Relaxed surfaces of Nb4SiC3 (P63/mmc)

Miller indices refer to the conventional cell with roughly a = 3.2 Å, c = 23.0 Å. A slab's termination, or an adsorbate's site, needn't be the most stable one. Unless it was free, the lattice is the bulk crystal's, which may come from another functional.

A (10-10) slab (24 C, 32 Nb and 8 Si atoms), relaxed in r2SCAN with the first 40 atoms held:
64
Lattice="3.1911 0 0 0 22.8259 0 0 0 30.4404" pbc="T T F"
Nb 1.596 1.324 11.996
Nb 1.596 10.089 11.996
C 1.596 14.003 11.996
C 1.596 20.236 11.996
C 0 2.59 12.917
C 0 8.823 12.917
Nb 0 12.737 12.917
Si 0 17.119 12.917
Nb 0 21.502 12.917
C 1.596 0 13.838
Nb 1.596 3.773 13.838
Nb 1.596 7.64 13.838
C 1.596 11.413 13.838
Nb 1.596 15.186 13.838
Nb 1.596 19.053 13.838
Nb 0 1.324 14.76
Si 0 5.706 14.76
Nb 0 10.089 14.76
C 0 14.003 14.76
C 0 20.236 14.76
C 1.596 2.59 15.681
C 1.596 8.823 15.681
Nb 1.596 12.737 15.681
Si 1.596 17.119 15.681
Nb 1.596 21.502 15.681
C 0 0 16.602
Nb 0 3.773 16.602
Nb 0 7.64 16.602
C 0 11.413 16.602
Nb 0 15.186 16.602
Nb 0 19.053 16.602
Nb 1.596 1.324 17.523
Si 1.596 5.706 17.523
Nb 1.596 10.089 17.523
C 1.596 14.003 17.523
C 1.596 20.236 17.523
C 0 2.59 18.444
C 0 8.823 18.444
Nb 0 12.737 18.444
Nb 0 21.502 18.444
Si 0 17.119 7.575
Nb 1.596 15.15 8.471
Nb 1.596 19.089 8.471
C 0 13.914 9.192
C 0 20.325 9.192
Si 1.596 17.119 10.078
Nb 1.596 12.747 10.308
Nb 1.596 21.492 10.308
C 0 0.077 11.037
C 0 11.336 11.037
Nb 0 15.235 11.103
Nb 0 19.004 11.103
Nb 1.596 3.822 19.337
Nb 1.596 7.591 19.337
C 1.596 11.49 19.404
C 1.596 22.749 19.404
Nb 0 1.334 20.132
Nb 0 10.079 20.132
Si 0 5.706 20.362
C 1.596 2.501 21.248
C 1.596 8.912 21.248
Nb 0 3.737 21.969
Nb 0 7.676 21.969
Si 1.596 5.706 22.866

A (10-11) slab (24 C, 32 Nb and 8 Si atoms), relaxed in r2SCAN with the first 40 atoms held:
64
Lattice="3.1911 0 0 1.5956 22.9926 0 0 0 30.5517" pbc="T T F"
Si 1.596 16.442 11.73
C 3.191 10.666 11.959
Nb 1.596 20.792 12.257
Nb 3.191 14.411 12.412
C 3.191 1.685 12.727
Nb 1.596 9.241 12.714
Nb 3.191 18.251 12.877
C 1.596 13.126 13.185
C 3.191 21.996 13.331
C 3.191 7.873 13.477
Nb 1.596 2.749 13.784
Nb 3.191 11.759 13.947
C 1.596 19.314 13.934
Nb 1.596 6.588 14.249
Nb 3.191 0.207 14.404
Si 3.191 16.11 14.474
C 1.596 10.334 14.702
Si 3.191 4.558 14.931
Nb 3.191 20.46 15
Nb 1.596 14.079 15.156
C 1.596 1.353 15.471
Nb 3.191 8.909 15.458
Nb 1.596 17.918 15.621
C 3.191 12.794 15.928
C 1.596 21.664 16.074
C 1.596 7.541 16.22
Nb 3.191 2.417 16.528
Nb 1.596 11.427 16.691
C 3.191 18.982 16.677
Nb 3.191 6.256 16.992
Nb 3.191 22.868 17.148
Si 1.596 15.777 17.217
C 3.191 10.002 17.446
Si 1.596 4.226 17.675
Nb 1.596 20.128 17.744
Nb 3.191 13.747 17.899
C 3.191 1.021 18.215
Nb 1.596 8.576 18.201
C 1.596 12.462 18.672
C 3.191 21.332 18.818
Nb 3.191 18.977 7.605
C 1.595 20.046 8.423
Si 3.191 16.66 8.614
Nb 3.191 21.103 9.682
Nb 1.595 14.771 9.826
Nb 1.596 18.518 10.163
C 3.191 13.436 10.346
C 1.595 22.364 10.593
C 3.191 19.637 11.186
Nb 1.595 12.117 11.336
Nb 1.596 0.396 11.77
C 3.191 7.217 18.987
Nb 1.596 2.145 19.256
Nb 3.191 10.983 19.293
Nb 1.595 5.872 19.713
Nb 1.596 22.592 19.744
C 1.595 9.701 20.189
Si 3.191 3.892 20.497
Nb 3.191 8.243 20.799
C 1.596 0.613 21.003
C 1.595 6.956 21.772
Nb 3.191 1.751 21.862
Nb 3.191 5.645 22.339
Si 1.596 3.589 22.998

A (10-12) slab (24 C, 32 Nb and 8 Si atoms), relaxed in r2SCAN with the first 38 atoms held:
64
Lattice="3.1911 0 0 0 23.4855 0 0 0 29.9857" pbc="T T F"
Nb 0 13.458 11.852
C 0 6.841 12.145
Nb 0 22.604 12.171
Nb 1.596 19.814 12.443
C 1.596 12.092 12.469
Nb 1.596 5.474 12.762
Nb 0 17.217 12.762
Nb 0 10.645 13.066
Si 0 3.378 13.202
C 1.596 0.132 13.364
C 1.596 9.141 13.65
C 0 20.884 13.65
C 1.596 18.15 13.936
Si 0 14.904 14.098
Nb 0 7.638 14.234
Nb 0 1.065 14.538
Nb 1.596 12.808 14.538
C 1.596 6.19 14.831
Nb 1.596 21.954 14.857
Nb 0 19.164 15.129
C 0 11.442 15.155
Nb 0 4.824 15.448
Nb 1.596 16.567 15.448
Nb 1.596 9.994 15.752
Si 1.596 2.728 15.888
C 0 22.968 16.05
C 0 8.491 16.336
C 1.596 20.234 16.336
C 0 17.499 16.622
Si 1.596 14.254 16.783
Nb 1.596 6.987 16.92
Nb 1.596 0.415 17.224
Nb 0 12.158 17.224
C 0 5.54 17.517
Nb 0 21.304 17.543
C 1.596 10.791 17.841
Nb 1.596 18.513 17.815
Nb 1.596 4.174 18.134
Nb 0 18.562 7.622
Si 0 16.129 8.326
C 1.596 19.545 8.55
Nb 1.596 14.084 9.291
C 0 12.707 9.675
Nb 0 20.458 9.926
Nb 1.596 17.833 10.091
Nb 1.596 11.29 10.511
C 0 9.768 10.949
C 1.596 21.635 10.94
C 0 18.806 11.245
Si 1.596 15.557 11.325
Nb 1.596 8.384 11.7
Nb 0 9.248 18.286
Si 0 2.075 18.661
C 1.596 22.311 18.74
C 1.596 7.864 19.037
C 0 19.482 19.046
Nb 0 6.342 19.474
Nb 0 23.285 19.894
Nb 1.596 20.659 20.059
C 1.596 4.925 20.311
Nb 0 3.548 20.695
C 0 21.573 21.436
Si 1.596 1.503 21.66
Nb 1.596 22.556 22.364

A (20-21) slab (48 C, 64 Nb and 16 Si atoms), relaxed in r2SCAN with the first 81 atoms held:
128
Lattice="3.1911 0 0 1.5956 45.7353 0 0 0 30.6416" pbc="T T F"
C 1.596 45.401 11.756
Si 1.596 16.81 11.871
Nb 3.191 32.632 11.906
Nb 3.191 3.432 11.984
Nb 1.596 21.184 12.136
C 3.191 36.539 12.142
C 3.191 11.058 12.445
C 1.596 25.091 12.372
C 3.191 42.76 12.519
Nb 3.191 14.824 12.673
C 1.596 31.313 12.749
Nb 1.596 0.932 12.755
Nb 3.191 18.684 12.907
Si 1.596 5.306 13.02
Nb 1.596 35.22 12.985
C 3.191 22.45 13.135
Nb 1.596 9.681 13.285
Si 1.596 39.594 13.25
Nb 3.191 26.216 13.363
C 1.596 13.588 13.521
Nb 1.596 43.968 13.515
Nb 3.191 30.076 13.597
C 3.191 2.14 13.751
C 3.191 33.842 13.825
C 1.596 19.809 13.898
C 3.191 8.361 14.128
Nb 1.596 23.716 14.135
Nb 3.191 37.608 14.053
Nb 3.191 41.468 14.286
Nb 3.191 12.268 14.364
Si 1.596 28.091 14.399
C 3.191 45.234 14.514
Si 3.191 16.643 14.629
Nb 1.596 3.265 14.742
Nb 1.596 32.465 14.664
Nb 3.191 21.017 14.894
C 1.596 36.372 14.901
Nb 1.596 7.125 14.976
C 3.191 24.924 15.131
C 1.596 10.891 15.204
C 1.596 42.593 15.277
Nb 1.596 14.657 15.432
Nb 3.191 0.765 15.514
C 3.191 31.146 15.507
Nb 1.596 18.517 15.666
Nb 3.191 35.053 15.744
Si 3.191 5.139 15.779
C 1.596 22.283 15.894
Nb 3.191 9.514 16.043
Si 3.191 39.427 16.009
Nb 1.596 26.049 16.122
C 3.191 13.421 16.28
Nb 3.191 43.801 16.273
Nb 1.596 29.909 16.355
C 1.596 1.973 16.51
C 1.596 33.675 16.583
C 3.191 19.642 16.657
Nb 1.596 37.441 16.811
C 1.596 8.195 16.887
Nb 3.191 23.549 16.893
Nb 1.596 41.301 17.045
Nb 1.596 12.101 17.123
Si 3.191 27.924 17.158
C 1.596 45.067 17.273
Si 1.596 16.476 17.388
Nb 3.191 32.298 17.423
Nb 3.191 3.098 17.501
Nb 3.191 6.958 17.735
Nb 1.596 20.85 17.653
C 3.191 36.205 17.659
C 1.596 24.757 17.889
C 3.191 10.724 17.963
C 3.191 42.426 18.036
Nb 3.191 14.49 18.19
Nb 1.596 0.598 18.272
C 1.596 30.979 18.266
Si 1.596 4.972 18.537
Nb 1.596 34.886 18.502
C 3.191 22.116 18.652
Nb 1.596 9.347 18.802
Nb 3.191 25.882 18.88
Nb 3.191 19.091 7.602
Si 1.596 39.877 7.882
C 1.596 20.209 8.354
Nb 3.191 37.884 8.687
Si 3.191 16.84 8.75
Nb 3.191 41.775 8.919
C 1.596 36.612 9.34
Nb 3.191 21.341 9.547
C 1.596 42.987 9.692
Nb 1.596 15.026 10.073
Nb 3.191 1.087 10.24
Nb 1.596 18.789 10.182
C 1.596 22.653 10.38
Nb 3.191 35.38 10.385
Si 3.191 39.745 10.428
C 3.191 13.724 10.669
Nb 3.191 44.054 10.826
C 1.596 2.357 10.895
C 1.596 33.931 11.022
C 3.191 19.968 11.136
Nb 1.596 37.816 11.324
Nb 3.191 23.747 11.495
Nb 1.596 41.569 11.565
Nb 1.595 12.466 11.738
Nb 1.596 43.828 18.943
C 1.596 13.293 19.071
Nb 3.191 29.695 19.086
C 3.191 1.856 19.348
C 3.191 33.582 19.384
Nb 1.595 23.413 19.508
C 3.191 8.019 19.645
Nb 3.191 11.831 19.747
C 3.191 44.823 19.772
Si 1.596 27.749 19.993
Nb 1.596 32.13 20.027
Nb 1.595 3.02 20.126
Nb 1.596 6.739 20.455
C 1.595 10.6 20.711
C 3.191 24.488 20.714
C 3.191 30.899 21.071
Nb 3.191 9.2 21.387
Nb 1.596 25.686 21.491
Si 3.191 4.647 21.678
Nb 1.595 29.621 21.718
C 1.595 7.943 22.437
Si 3.191 27.604 22.493
Nb 3.191 6.746 23.061
